Relaxed crystal structures

TeSeO4 (Cmc21), relaxed in r2SCAN+rVV10:
{"group": "Cmc2_1", "cell": {"a": 6.701, "b": 12.741, "c": 4.308}, "sites": [["Te", "4a", 0, 0.1081, 0], ["Se", "4a", 0, 0.3745, 0.302], ["O", "4a", 0, 0.0476, 0.4045], ["O", "4a", 0, 0.2418, 0.3405], ["O", "8b", 0.186, 0.4065, 0.5612]]}

MoTeO5 (Ima2), relaxed in r2SCAN+rVV10:
{"group": "Ima2", "cell": {"a": 7.319, "b": 12.845, "c": 4.596}, "sites": [["Te", "4b", 0.25, 0.145, 0], ["Mo", "4b", 0.25, 0.8692, 0.2116], ["O", "4b", 0.25, 0.2044, 0.3813], ["O", "4b", 0.25, 0.0037, 0.2972], ["O", "8c", 0.032, 0.8568, 0.0265], ["O", "4b", 0.25, 0.808, 0.5431]]}

TeSO5 (Cc), relaxed in r2SCAN+rVV10:
{"group": "Ia", "cell": {"a": 6.547, "b": 12.765, "c": 4.568, "beta": 92.33}, "sites": [["Te", "4a", 0.25, 0.1403, 0], ["S", "4a", 0.2498, 0.8936, 0.2164], ["O", "4a", 0.2571, 0.205, 0.3711], ["O", "4a", 0.252, 1.0064, 0.3141], ["O", "4a", 0.0649, 0.8816, 0.0062], ["O", "4a", 0.4233, 0.88, 0.0165], ["O", "4a", 0.2496, 0.8249, 0.4599]]}

PTeO4F (Ima2), relaxed in r2SCAN+rVV10:
{"group": "Ima2", "cell": {"a": 6.658, "b": 12.953, "c": 4.572}, "sites": [["Te", "4b", 0.25, 0.1434, 0], ["P", "4b", 0.25, 0.8945, 0.1922], ["O", "4b", 0.25, 0.2041, 0.3758], ["O", "4b", 0.25, 0.0071, 0.2851], ["O", "8c", 0.0647, 0.8618, 0.0227], ["F", "4b", 0.25, 0.8344, 0.4824]]}
